Relaxed point defects in SrB2Se4 (P21/c)

Each is one defect in a periodic cell, named by the atoms that it adds and removes. Nearby atoms may have rearranged, and its site needn't be the most stable one. Unless it was free, the lattice is the bulk crystal's, which may come from another functional.

Se in place of one B atom (B23Se49Sr12, charge +1), loosely relaxed in r2SCAN:
84
Lattice="-9.0255 0 6.1272 2.3714 0 12.2335 0 15.0371 0" pbc="T T T"
Sr -1.717 9.017 1.272
Se -4.122 10.512 2.822
Se -1.648 3.556 2.915
Se -0.491 11.33 3.214
Se -4.872 4.557 3.374
B -4.874 8.797 3.59
Se -4.02 1.451 3.969
Se -3.164 7.613 3.967
B -3.342 3.388 4.07
Sr -2.839 13.528 4.331
Sr -0.443 5.801 4.732
B -6.793 10.955 5.146
Se -6.937 0.093 5.224
Se -6.116 9.006 5.228
B 0.002 10.982 5.233
Se -0.113 0.045 5.288
B -5.231 1.26 5.605
Se 0.515 8.995 5.596
Se -5.295 12.109 5.941
Se -2.703 3.863 5.996
Se -8.514 11.153 6.269
Se -1.739 11.258 6.265
Se -5.969 2.964 6.377
Se 0.838 2.967 6.381
B -6.046 13.87 6.63
B 0.818 13.795 6.661
Se -5.051 6.005 7.041
Se -4.309 14.988 6.975
B -4.415 4.057 7.125
Sr -3.801 8.997 7.287
Sr -1.581 1.531 7.869
Sr -8.378 1.67 7.876
Se -8.362 6.779 7.871
B -7.87 11.781 8.139
B -1.102 11.668 8.213
Se -1.245 7.438 8.315
Se -0.399 13.594 8.306
Se -7.306 13.733 8.258
B -6.508 6.127 8.487
B 0.482 6.275 8.66
Se -6.118 10.854 8.735
Se 0.414 10.48 8.914
Se -3.811 3.543 9.06
Se -2.81 11.431 9.321
Se -7.061 4.428 9.425
Se -0.271 4.55 9.394
Se -7.388 8.977 9.553
B -0.336 8.766 9.676
Se -5.562 7.522 9.792
Se 1.373 7.592 10.044
Se -6.199 1.416 10.138
Se 0.565 1.459 10.093
B -5.512 3.356 10.205
B 1.239 3.4 10.164
Sr -5.041 13.526 10.518
Sr 1.753 13.527 10.522
Sr -2.619 5.839 10.943
B -2.202 10.923 11.249
Se -1.57 8.957 11.308
Se -2.346 0.071 11.365
B -0.654 1.263 11.734
B -7.434 1.242 11.767
Se -7.449 12.068 12.043
Se -0.663 12.065 11.977
Se -4.938 3.931 12.121
Se 1.82 3.914 12.081
Se -3.916 11.116 12.384
Se -1.411 2.981 12.489
B -1.412 13.791 12.72
Se -7.315 6.078 13.149
Se -6.512 14.974 13.146
Se 0.28 14.986 13.098
B -6.657 4.116 13.25
B 0.123 4.109 13.237
Se -0.552 6.063 13.205
Sr -6.101 9.097 13.727
Sr -3.815 1.579 13.985
B -3.291 11.643 14.305
Se -2.641 13.594 14.356
Se -3.437 7.465 14.494
B -1.751 6.266 14.858
Se -6.06 3.611 15.179
Se -5.002 11.488 15.462
Sr -4.945 5.935 17.13

Se in place of one B atom (B23Se49Sr12, charge +2, atomic moments summing to 0.7 μB), relaxed in r2SCAN:
84
Lattice="-9.0255 0 6.1272 2.3714 0 12.2335 0 15.0371 0" pbc="T T T"
Sr -1.751 8.978 1.2
Se -0.881 11.617 2.731
Se -1.596 3.532 2.965
Se -4.827 4.517 3.36
B -4.876 8.734 3.49
Se -3.159 7.596 3.914
Se -3.989 1.433 4.04
B -3.307 3.37 4.108
Sr -2.941 13.537 4.306
Sr -0.516 5.817 4.847
B -6.751 10.878 5.047
Se 0.312 11.02 5.001
Se -6.127 8.922 5.109
Se -6.885 0.009 5.207
Se -0.264 0.181 5.354
Se 0.874 8.703 5.381
B -5.227 1.215 5.658
Se -5.23 11.985 5.86
Se -2.739 3.893 6.04
Se -8.494 11.018 6.13
Se -1.754 11.246 6.261
Se -5.986 2.92 6.403
Se 0.799 3.02 6.414
B -5.985 13.728 6.573
B 0.61 14.07 6.815
Se -5.149 6.017 7.025
Se -4.297 14.903 7.016
B -4.469 4.076 7.144
Sr -4.01 8.993 7.399
Sr -8.407 1.533 7.805
Sr -1.623 1.649 7.984
B -8.04 11.654 8.015
B -1.111 11.681 8.188
Se -7.258 13.546 8.175
Se -1.242 7.429 8.286
Se -8.056 7.424 8.361
Se -0.558 13.661 8.406
B -6.333 6.235 8.678
B 0.466 6.275 8.693
Se 0.431 10.509 8.845
Se -3.875 3.587 9.082
Se -6.604 10.561 9.102
Se -2.852 11.373 9.237
Se -7.095 4.544 9.472
Se -0.266 4.556 9.466
B -0.33 8.786 9.611
B -7.101 8.654 9.711
Se -5.347 7.583 9.97
Se -6.298 1.437 10.127
Se 0.608 1.454 10.146
Se 1.368 7.613 10.056
B -5.582 3.388 10.21
B 1.263 3.409 10.212
Sr -4.883 13.589 10.221
Sr 1.744 13.447 10.523
Sr -2.68 5.916 10.974
Se -1.56 8.965 11.245
B -2.246 10.898 11.189
Se -2.37 0.121 11.389
B -7.537 1.315 11.731
B -0.63 1.251 11.764
Se -0.724 12.071 11.902
Se -4.955 3.887 12.128
Se 1.89 3.922 12.13
Se -3.969 11.109 12.289
Se -7.096 12.7 12.336
Se -1.355 2.968 12.525
B -1.455 13.777 12.698
Se 0.259 14.929 13.11
Se -0.484 6.021 13.193
Se -7.295 6.072 13.199
Se -6.67 0.167 13.308
B -6.65 4.101 13.264
B 0.185 4.082 13.274
Sr -5.987 8.981 13.756
Sr -3.73 1.614 14.03
B -3.332 11.603 14.22
Se -2.701 13.558 14.301
Se -3.403 7.358 14.386
B -1.696 6.22 14.825
Se -1.791 10.448 14.938
Se -6.059 3.577 15.184
Se -5.01 11.462 15.4
Sr -4.903 5.903 17.011

Sr in place of one Se atom (B24Se47Sr13, charge +2), loosely relaxed in r2SCAN:
84
Lattice="-9.0255 0 6.1272 2.3714 0 12.2335 0 15.0371 0" pbc="T T T"
Se -0.661 11.603 3.039
Se -1.508 3.72 3.08
Se -4.81 4.513 3.526
B -4.958 8.757 3.5
Se -3.26 7.641 3.96
Sr -3.406 13.188 4.14
Se -3.632 1.421 4.165
B -3.185 3.456 4.25
Sr -0.16 14.69 4.217
Sr -0.604 6.171 4.889
B -6.9 10.858 4.998
B -0.013 11.166 4.963
Se -6.71 0.052 5.093
Se 0.62 9.201 5.107
Se -6.137 8.964 5.16
B -4.993 1.16 5.687
Se -5.391 11.935 5.859
Se -8.616 11.1 6.101
Se -1.715 11.346 6.074
Se -2.627 3.954 6.216
Se -5.795 2.868 6.403
B -5.955 13.762 6.515
B 1.156 14.192 6.626
Se 0.818 2.463 6.747
Se -4.2 14.773 6.993
Se -5.159 5.996 7.229
Sr -8.386 1.717 7.303
B -4.402 4.074 7.277
Sr -3.974 9.082 7.426
Se -0.418 13.887 7.946
B -7.961 11.641 8.001
B -1.056 11.839 7.97
Se -7.257 13.582 8.096
Se -1.236 7.43 8.158
Se -8.111 7.38 8.379
Sr -1.517 1.751 8.575
Se 0.45 10.607 8.646
B 0.41 6.218 8.662
B -6.424 6.181 8.84
Se -6.448 10.485 8.787
Se -2.763 11.601 9.119
Se -3.982 3.472 9.235
B -0.3 8.857 9.427
Se -7.196 4.446 9.581
Se -0.306 4.568 9.624
B -7.206 8.812 9.624
Se 1.372 7.658 9.869
Se -5.532 7.619 10.14
Sr 1.749 13.401 10.168
Se -6.513 1.231 10.289
B -5.726 3.252 10.338
B 1.322 3.552 10.384
Sr -4.907 13.552 10.358
Se 0.944 1.518 10.565
Sr -2.816 5.969 10.973
B -2.217 10.969 11.045
Se -1.532 9.028 11.057
Se -2.199 0.216 11.408
Se -7.477 12.436 11.701
Se -0.679 12.076 11.831
B -0.471 1.275 12.017
Se -3.977 11.022 12.15
B -7.323 0.753 12.235
Se -5.056 3.714 12.23
Se 1.9 4.296 12.231
Se -1.258 2.985 12.694
B -1.42 13.742 12.657
Se -7.484 5.802 13.147
Se -0.635 6.094 13.237
Se 0.312 14.808 13.301
B -6.754 3.879 13.38
B 0.197 4.232 13.408
Sr -6.176 8.857 13.356
Sr 0.573 9.061 13.396
Se -5.983 14.741 13.447
B -3.408 11.538 14.086
Se -2.849 13.529 14.087
Sr -3.636 1.697 14.278
Se -3.502 7.363 14.441
B -1.792 6.237 14.901
Se -1.859 10.437 14.858
Se -6.036 3.688 15.321
Se -5.084 11.3 15.265
Sr -4.868 6.078 17.111

Sr in place of one Se atom (B24Se47Sr13, charge +4), loosely relaxed in r2SCAN:
84
Lattice="-9.0255 0 6.1272 2.3714 0 12.2335 0 15.0371 0" pbc="T T T"
Sr -0.211 1.127 2.591
Se -1.579 3.822 3.107
Se -0.564 11.4 3.111
Se -4.884 4.595 3.43
B -4.848 8.839 3.528
Se -3.917 1.508 3.778
Se -3.165 7.656 3.955
B -3.328 3.54 4.126
Sr -2.907 13.19 4.115
Sr -0.465 6.166 4.961
Se -6.801 0.139 5.109
Se 0.766 9.005 5.125
B 0.018 10.926 5.051
B -6.792 10.977 5.077
B -4.929 0.697 5.227
Se -6.057 9.05 5.164
Se -0.251 0.125 5.383
Se -5.283 12.154 5.851
Se -2.681 3.789 6.124
Se -8.497 11.099 6.215
Se -1.707 11.102 6.162
Se 0.843 2.998 6.439
B 0.791 13.764 6.613
B -6.048 13.853 6.63
Se -4.273 0.019 6.93
Sr -6.341 2.845 6.916
Se -5.273 5.913 6.958
B -3.987 4.529 7.388
Sr -3.904 9.129 7.393
B -7.887 11.632 8.118
B -1.137 11.616 8.099
Sr -1.357 1.537 8.152
Se -8.012 7.482 8.236
Se -7.287 13.637 8.211
Se -0.432 13.552 8.226
Se -1.267 7.307 8.267
B 0.465 6.208 8.748
B -6.386 6.299 8.692
Se 0.368 10.439 8.819
Se -6.326 10.535 8.854
Se -3.854 3.54 9.086
Se -2.867 11.462 9.207
Se -7.14 4.572 9.444
Se -0.204 4.492 9.596
B -0.404 8.748 9.586
B -7.072 8.81 9.591
Se -5.375 7.582 9.944
Se -6.298 1.503 10.028
Se 1.289 7.624 10.083
B -5.637 3.468 10.239
Se 0.853 1.419 10.282
B 1.396 3.398 10.295
Sr 1.684 13.294 10.427
Sr -5.099 13.381 10.503
Sr -2.667 6.012 11.022
B -2.298 10.895 11.127
Se -1.628 8.955 11.202
Se -2.274 0.174 11.276
B -0.504 1.219 11.803
B -7.513 1.272 11.766
Se -0.772 12.024 11.862
Se -7.505 12.094 11.923
Se -4.957 3.957 12.111
Se 2.056 3.935 12.24
Se -3.988 11.047 12.295
Se -1.204 2.925 12.617
B -1.499 13.74 12.608
Se 0.285 14.737 13.05
Se -6.532 14.98 13.024
Se -0.505 6.052 13.219
B -6.63 4.11 13.314
B 0.272 4.149 13.346
Se -7.277 6.054 13.279
Sr 0.596 9.092 13.424
Sr -6.193 9.117 13.542
Sr -3.817 1.558 13.823
B -3.366 11.622 14.194
Se -2.774 13.6 14.198
Se -3.368 7.504 14.379
B -1.715 6.312 14.877
Se -1.78 10.544 14.936
Se -5.959 3.608 15.237
Se -5.035 11.449 15.387
Sr -5.083 6.307 16.799

Sr in place of one Se atom (B24Se47Sr13, charge -2), relaxed in r2SCAN:
84
Lattice="-9.0255 0 6.1272 2.3714 0 12.2335 0 15.0371 0" pbc="T T T"
Sr -1.865 9.011 1.337
Sr 0.354 1.183 2.012
Se -1.518 3.33 3.022
Se -0.705 11.384 3.092
B -3.088 6.021 3.318
Se -4.648 4.538 3.517
Se -3.397 7.893 3.974
B -3.17 3.338 4.305
Sr -3.019 13.376 4.336
Se -3.893 1.412 4.599
Sr -0.485 5.785 4.586
B -7.031 11.068 4.905
Se -6.296 9.171 4.966
B -0.061 10.877 5.003
Se 0.607 8.929 5.084
Se -0.128 0.079 5.193
Se -7.294 0.317 5.463
Se -5.549 12.258 5.649
Sr -6.119 3.285 6.018
Se -8.712 11.142 6.121
Se -2.618 4.063 6.154
Se -1.771 11.077 6.152
Se 0.904 2.976 6.335
B 0.801 13.735 6.518
B -6.23 13.958 6.55
B -4.041 1.43 6.67
Se -5.386 6.142 6.749
Sr -4.084 8.896 7.135
Se -4.35 14.618 7.295
B -3.667 2.799 7.358
Sr -1.293 1.495 7.838
B -8.028 11.554 8.048
B -1.175 11.594 8.073
Se -7.356 13.484 8.234
Se -0.416 13.524 8.161
Se -8.219 7.357 8.278
Se -1.34 7.362 8.379
B -6.408 6.243 8.451
B 0.423 6.265 8.713
Se -6.487 10.374 8.717
Se 0.327 10.455 8.836
Se -6.958 4.364 9.158
Se -2.905 11.37 9.16
Se -3.592 3.43 9.276
B -7.217 8.67 9.545
Se -0.23 4.557 9.565
B -0.436 8.768 9.632
Se -5.498 7.494 9.872
Se -6.204 1.405 10.077
B -5.45 3.326 10.133
Se 1.282 7.651 10.054
Se 0.653 1.501 10.209
B 1.347 3.447 10.26
Sr -5.058 13.514 10.29
Sr 1.719 13.594 10.512
B -2.312 10.991 11.122
Sr -2.626 6.025 11.315
Se -1.603 9.047 11.293
Se -2.423 0.275 11.356
B -7.411 1.224 11.73
B -0.661 1.338 11.778
Se -7.53 12.029 11.827
Se -0.818 12.202 11.832
Se -4.939 3.919 12.093
Se 2.058 3.912 12.167
Se -4.048 11.25 12.195
Se -1.268 3.076 12.581
B -1.577 13.886 12.642
Se -6.528 14.907 13.058
Se 0.129 14.968 13.146
B -6.638 4.137 13.232
Se -7.397 6.058 13.179
B 0.345 4.074 13.387
Sr -6.276 9.2 13.435
Se -0.334 6.016 13.511
Se -3.767 7.662 14.114
B -3.501 11.764 14.135
Sr -3.601 1.713 14.203
Se -2.776 13.693 14.287
Se -1.987 10.603 14.839
Se -6 3.638 15.19
Se -5.26 11.606 15.217
B -2.775 8.84 15.483
Sr -4.956 6.412 16.581

Sr in place of one Se atom (B24Se47Sr13, charge -4), loosely relaxed in r2SCAN:
84
Lattice="-9.0255 0 6.1272 2.3714 0 12.2335 0 15.0371 0" pbc="T T T"
Se -0.906 11.472 2.897
Se -1.53 3.598 3.033
Se 0.432 7.6 2.965
Se -4.758 4.588 3.383
B -4.977 8.717 3.507
Se -3.232 7.677 3.938
Se -4.039 1.521 4.037
B -3.26 3.435 4.122
Sr -2.834 13.759 4.22
B -0.668 12.21 4.815
B -6.946 10.903 4.989
Se -6.225 8.969 5.132
Se -7.024 0.202 5.223
Se -0.034 0.21 5.217
Sr -0.685 9.193 5.243
Sr -0.058 5.518 5.292
B -5.268 1.293 5.678
Se -5.444 12.106 5.672
Se -2.641 3.866 6.043
Se -8.658 11.115 6.11
Se -2.193 11.491 6.095
Se -5.92 3.019 6.486
B -6.156 13.794 6.494
B 0.724 13.823 6.508
Se 1.115 2.947 6.622
Se -4.415 14.907 6.962
B -4.327 4.09 7.228
Se -5.047 6.031 7.312
Sr -4.237 9.056 7.567
Sr -1.475 1.558 7.86
Se -1.475 7.545 7.862
B -1.341 11.761 7.95
Sr -8.304 1.564 8.066
B -8.099 11.621 8.077
Se -7.389 13.586 8.13
Se -0.511 13.648 8.142
Se 0.198 10.487 8.418
Se -6.643 10.472 8.933
Se -3.661 3.382 9.075
B -0.488 8.751 9.226
Se -2.974 11.55 9.179
B -5.229 6.03 9.378
B 1.677 6.085 9.413
Se 0.138 4.717 9.615
Se -6.696 4.643 9.754
Se 1.335 7.981 9.937
Se 0.611 1.408 10.148
Se -6.093 1.393 10.231
Se -5.352 7.838 10.238
B -7.257 8.81 10.163
B 1.416 3.315 10.31
Sr 1.718 13.463 10.288
B -5.315 3.306 10.356
Sr -5.302 13.365 10.404
Sr -2.642 5.951 10.559
Se -1.62 8.978 10.976
B -2.307 10.911 11.033
Se -2.319 0.067 11.331
Se -7.836 12.116 11.703
B -0.579 1.171 11.79
Se -0.742 11.993 11.791
B -7.29 1.251 11.877
Se -3.996 11.103 12.231
Se -4.608 3.753 12.263
Se 1.995 3.765 12.267
Se -1.277 2.86 12.614
B -1.43 13.703 12.616
Se -0.504 5.977 13.132
Sr -6.179 8.965 13.063
Se 0.324 14.788 13.069
Se -6.445 14.84 13.164
B 0.249 4.039 13.31
Sr 0.617 8.926 13.307
B -6.282 4.032 13.436
Se -6.845 6.008 13.521
Sr -3.769 1.372 14.004
B -3.394 11.551 14.181
Se -2.655 13.482 14.26
Se -3.426 7.356 14.403
B -1.671 6.277 14.788
Se -1.877 10.41 14.912
Se -5.15 11.342 15.252
Se -5.812 3.328 15.352
Sr -4.904 5.841 17.045

Sr in place of one Se atom (B24Se47Sr13, charge +1, atomic moments summing to 0.3 μB), loosely relaxed in r2SCAN:
84
Lattice="-9.0255 0 6.1272 2.3714 0 12.2335 0 15.0371 0" pbc="T T T"
Se -0.61 11.422 2.945
Se -1.607 3.858 3.118
Se -4.89 4.597 3.507
B -4.909 8.764 3.462
Se -3.212 7.635 3.908
Se -3.85 1.51 4.06
Sr -2.953 13.27 4.079
B -3.311 3.526 4.231
Sr -0.791 1.336 4.824
Sr -0.565 6.269 4.92
B -0.002 11.126 4.904
Sr -7.275 6.091 4.958
B -6.802 10.874 4.962
Se -6.747 0.016 5.063
Se -6.075 8.96 5.129
Se 0.713 9.18 5.093
B -5.087 1.172 5.666
Se -5.251 11.978 5.704
Se -8.525 11.106 6.047
Se -1.698 11.211 6.06
Se -2.679 3.907 6.204
Se -5.899 2.853 6.444
B 1.008 14.16 6.443
B -5.922 13.71 6.476
Se -4.182 14.817 6.926
Se 0.922 2.384 6.992
B -4.456 4.002 7.309
Se -5.134 5.953 7.251
Sr -8.401 1.378 7.372
Sr -3.931 9.112 7.377
B -1.051 11.792 7.933
Se -0.422 13.833 7.91
B -7.909 11.612 7.97
Se -7.2 13.545 8.066
Se -1.216 7.388 8.173
Se -8.068 7.367 8.355
Se 0.461 10.57 8.647
Sr -1.584 1.642 8.734
B 0.428 6.187 8.703
Se -6.379 10.458 8.736
B -6.401 6.167 8.86
Se -2.755 11.596 9.098
Se -4.006 3.434 9.265
B -0.293 8.837 9.443
Se -7.202 4.458 9.621
B -7.139 8.804 9.595
Se -0.286 4.535 9.663
Se 1.389 7.645 9.893
Se -5.486 7.603 10.136
Sr 1.788 13.36 10.074
Se -6.617 1.273 10.298
Sr -5.015 13.525 10.323
B -5.761 3.216 10.38
B 1.331 3.496 10.43
Se 0.901 1.469 10.565
Sr -2.825 5.961 10.955
B -2.199 10.975 11.019
Se -1.542 9.019 11.051
Se -2.281 0.186 11.427
Se -7.522 12.383 11.673
Se -0.662 12.092 11.79
B -0.523 1.24 12.019
Se -3.939 11.074 12.14
B -7.321 0.691 12.233
Se -5.042 3.704 12.259
Se 1.918 4.132 12.313
Se -1.299 2.957 12.711
B -1.423 13.728 12.661
Se -7.458 5.778 13.194
Se -0.643 6.08 13.185
Sr 0.62 9.065 13.34
Se 0.258 14.809 13.292
B 0.166 4.211 13.378
Sr -6.134 8.904 13.366
Se -5.967 14.629 13.355
B -6.687 3.89 13.47
B -3.348 11.544 14.083
Sr -3.744 1.565 14.188
Se -2.73 13.5 14.202
Se -3.499 7.393 14.406
Se -1.796 10.424 14.824
B -1.798 6.266 14.859
Se -5.028 11.275 15.235
Se -5.997 3.679 15.41

Sr in place of one Se atom (B24Se47Sr13, charge +3, atomic moments summing to 0.5 μB), relaxed in r2SCAN:
84
Lattice="-9.0255 0 6.1272 2.3714 0 12.2335 0 15.0371 0" pbc="T T T"
Sr -0.232 1.094 2.617
Se -1.552 3.832 3.063
Se -0.596 11.448 3.118
Se -4.875 4.552 3.429
B -4.868 8.826 3.516
Se -3.736 1.469 3.869
Se -3.193 7.63 3.958
B -3.289 3.509 4.101
Sr -2.971 13.301 4.271
Sr -0.463 6.148 4.949
B 0.017 10.938 5.039
Se -6.089 9.041 5.149
Se 0.748 9.004 5.102
B -6.829 10.97 5.059
Se -6.847 0.247 5.197
Se -0.211 0.091 5.397
B -4.934 0.953 5.354
Se -5.339 12.16 5.825
Se -2.621 3.866 6.104
Se -8.533 11.1 6.202
Se -1.697 11.11 6.169
Se 0.851 2.969 6.451
B 0.824 13.749 6.633
B -6.061 13.883 6.6
Sr -6.384 2.769 6.973
Se -5.269 5.893 6.958
Se -4.268 14.987 6.976
B -3.968 4.512 7.371
Sr -3.922 9.138 7.358
Sr -1.452 1.494 8.087
B -7.918 11.643 8.108
B -1.123 11.611 8.108
Se -8.008 7.454 8.235
Se -7.31 13.634 8.188
Se -1.261 7.314 8.259
Se -0.397 13.54 8.252
B 0.477 6.214 8.726
B -6.367 6.288 8.7
Se 0.378 10.432 8.828
Se -6.353 10.534 8.828
Se -3.85 3.515 9.067
Se -2.861 11.448 9.203
Se -7.119 4.579 9.484
Se -0.208 4.502 9.561
B -0.396 8.742 9.587
B -7.08 8.807 9.573
Se -5.359 7.601 9.927
Se -6.31 1.489 10.038
Se 1.307 7.62 10.06
Se 0.774 1.433 10.207
B -5.62 3.447 10.247
B 1.373 3.393 10.264
Sr -5.091 13.42 10.443
Sr 1.76 13.393 10.44
Sr -2.661 5.972 11.006
B -2.287 10.895 11.125
Se -1.625 8.946 11.207
Se -2.326 0.174 11.296
B -0.544 1.228 11.762
B -7.486 1.252 11.785
Se -0.761 12.039 11.838
Se -7.487 12.08 11.917
Se -4.931 3.897 12.129
Se 2.033 3.926 12.205
Se -3.979 11.074 12.289
Se -1.228 2.939 12.592
B -1.498 13.746 12.606
Se 0.275 14.767 12.998
Se -6.493 14.961 13.038
Se -0.515 6.054 13.21
B -6.622 4.089 13.303
B 0.266 4.15 13.315
Se -7.263 6.042 13.253
Sr 0.577 9.112 13.447
Sr -6.199 9.116 13.516
Sr -3.725 1.556 13.986
B -3.361 11.625 14.201
Se -2.727 13.589 14.234
Se -3.386 7.482 14.372
B -1.736 6.283 14.869
Se -1.788 10.542 14.957
Se -5.967 3.598 15.23
Se -5.055 11.441 15.36
Sr -5.071 6.266 16.808

Sr in place of one Se atom (B24Se47Sr13, charge -1, atomic moments summing to 0.5 μB), relaxed in r2SCAN:
84
Lattice="-9.0255 0 6.1272 2.3714 0 12.2335 0 15.0371 0" pbc="T T T"
Sr -1.841 9.083 1.255
Sr 0.337 1.166 2.041
Se -1.499 3.423 3.038
B -3.382 6.065 3.078
Se -0.693 11.394 3.086
Se -4.667 4.546 3.472
Se -3.336 7.835 3.945
B -3.161 3.362 4.287
Sr -2.985 13.406 4.357
Se -3.929 1.474 4.562
Sr -0.414 5.848 4.674
B -6.979 11.068 4.924
Se -6.24 9.166 5.009
B -0.064 10.885 5.001
Se 0.611 8.934 5.092
Se -0.127 0.091 5.205
Se -7.298 0.32 5.473
Se -5.513 12.275 5.666
Sr -6.179 3.285 6.016
Se -2.595 4.09 6.122
Se -8.669 11.145 6.124
Se -1.778 11.076 6.144
Se 0.913 2.98 6.368
B 0.8 13.733 6.524
B -4.056 1.485 6.638
B -6.216 13.973 6.555
Se -5.395 6.128 6.749
Sr -4.08 8.895 7.208
B -3.682 2.854 7.331
Se -4.343 14.678 7.285
Sr -1.323 1.487 7.856
B -8.007 11.56 8.057
B -1.179 11.594 8.066
Se -7.325 13.486 8.246
Se -0.418 13.522 8.161
Se -8.241 7.346 8.293
Se -1.335 7.343 8.355
B -6.419 6.236 8.452
B 0.426 6.257 8.726
Se -6.481 10.366 8.734
Se 0.316 10.447 8.829
Se -6.973 4.365 9.172
Se -2.909 11.384 9.157
Se -3.602 3.444 9.261
Se -0.23 4.548 9.568
B -7.225 8.668 9.551
B -0.456 8.764 9.619
Se -5.507 7.481 9.877
Se -6.207 1.409 10.083
B -5.456 3.328 10.135
Se 1.255 7.656 10.074
Se 0.651 1.491 10.209
B 1.344 3.433 10.264
Sr -5.037 13.521 10.304
Sr 1.733 13.58 10.501
B -2.316 10.985 11.114
Sr -2.674 6.014 11.242
Se -1.644 9.029 11.267
Se -2.401 0.239 11.36
B -7.409 1.232 11.741
B -0.646 1.311 11.789
Se -7.528 12.031 11.828
Se -0.799 12.167 11.828
Se -4.929 3.902 12.101
Se 2.038 3.904 12.176
Se -4.037 11.244 12.207
Se -1.283 3.033 12.608
B -1.549 13.851 12.649
Se -6.523 14.909 13.061
Se 0.157 14.937 13.142
Se -7.358 6.063 13.211
B -6.616 4.131 13.253
B 0.327 4.055 13.374
Se -0.331 6.019 13.429
Sr -6.269 9.221 13.438
B -3.473 11.727 14.148
Sr -3.678 1.61 14.156
Se -3.773 7.65 14.16
Se -2.737 13.649 14.299
Se -1.948 10.566 14.849
Se -5.984 3.634 15.218
Se -5.221 11.581 15.239
B -2.763 8.82 15.507
Sr -5.026 6.457 16.64

Sr in place of one Se atom (B24Se47Sr13, charge -3, atomic moments summing to 0.5 μB), loosely relaxed in r2SCAN:
84
Lattice="-9.0255 0 6.1272 2.3714 0 12.2335 0 15.0371 0" pbc="T T T"
Se -0.877 11.442 2.908
Se -1.54 3.587 3.04
Se 0.457 7.591 3.009
Se -4.762 4.599 3.393
B -4.962 8.724 3.507
Se -3.213 7.684 3.943
Se -4.059 1.517 4.037
B -3.277 3.426 4.125
Sr -2.84 13.749 4.206
B -0.651 12.224 4.808
B -6.934 10.892 4.99
Se -6.222 8.955 5.125
Se -7.018 0.178 5.243
Se -0.035 0.202 5.212
Sr -0.123 5.541 5.333
Sr -0.615 9.219 5.291
B -5.272 1.278 5.688
Se -5.427 12.089 5.674
Se -2.666 3.847 6.057
Se -8.634 11.094 6.128
Se -2.174 11.498 6.096
Se -5.943 2.998 6.503
B -6.138 13.772 6.509
B 0.747 13.832 6.513
Se 1.087 2.962 6.609
Se -4.399 14.901 6.966
B -4.352 4.069 7.225
Se -5.034 6.035 7.251
Sr -4.191 9.131 7.509
Sr -1.49 1.532 7.865
Se -1.49 7.541 7.881
Sr -8.366 1.496 8.036
B -1.32 11.763 7.95
B -8.069 11.581 8.094
Se -7.363 13.546 8.147
Se -0.483 13.643 8.149
Se 0.214 10.476 8.412
Se -6.598 10.443 8.957
Se -3.676 3.436 9.094
B -5.474 6.087 9.206
B -0.482 8.751 9.231
Se -2.951 11.56 9.183
B 1.66 6.086 9.398
Se 0.123 4.718 9.608
Se -6.754 4.644 9.728
Se 1.336 7.973 9.938
Se 0.602 1.41 10.149
Se -6.13 1.427 10.203
Se -5.253 7.78 10.195
B -7.206 8.775 10.194
B -5.343 3.315 10.342
B 1.402 3.315 10.309
Sr 1.727 13.457 10.316
Sr -5.266 13.388 10.421
Sr -2.568 5.963 10.63
Se -1.597 8.984 10.988
B -2.292 10.916 11.038
Se -2.328 0.072 11.324
Se -7.817 12.127 11.701
B -0.595 1.184 11.786
Se -0.733 12.001 11.802
B -7.312 1.269 11.866
Se -4.639 3.774 12.24
Se -3.987 11.095 12.226
Se 1.988 3.76 12.267
Se -1.291 2.879 12.607
B -1.44 13.708 12.615
Se -0.486 5.982 13.149
Sr -6.138 8.955 13.112
Se 0.305 14.81 13.078
Se -6.446 14.87 13.147
B 0.246 4.035 13.315
Sr 0.627 8.932 13.328
B -6.311 4.04 13.426
Se -6.865 6.014 13.508
Sr -3.773 1.382 13.992
B -3.392 11.549 14.18
Se -2.67 13.486 14.252
Se -3.411 7.361 14.396
B -1.663 6.283 14.8
Se -1.867 10.419 14.916
Se -5.832 3.33 15.337
Se -5.146 11.338 15.256
Sr -4.942 5.848 17.007
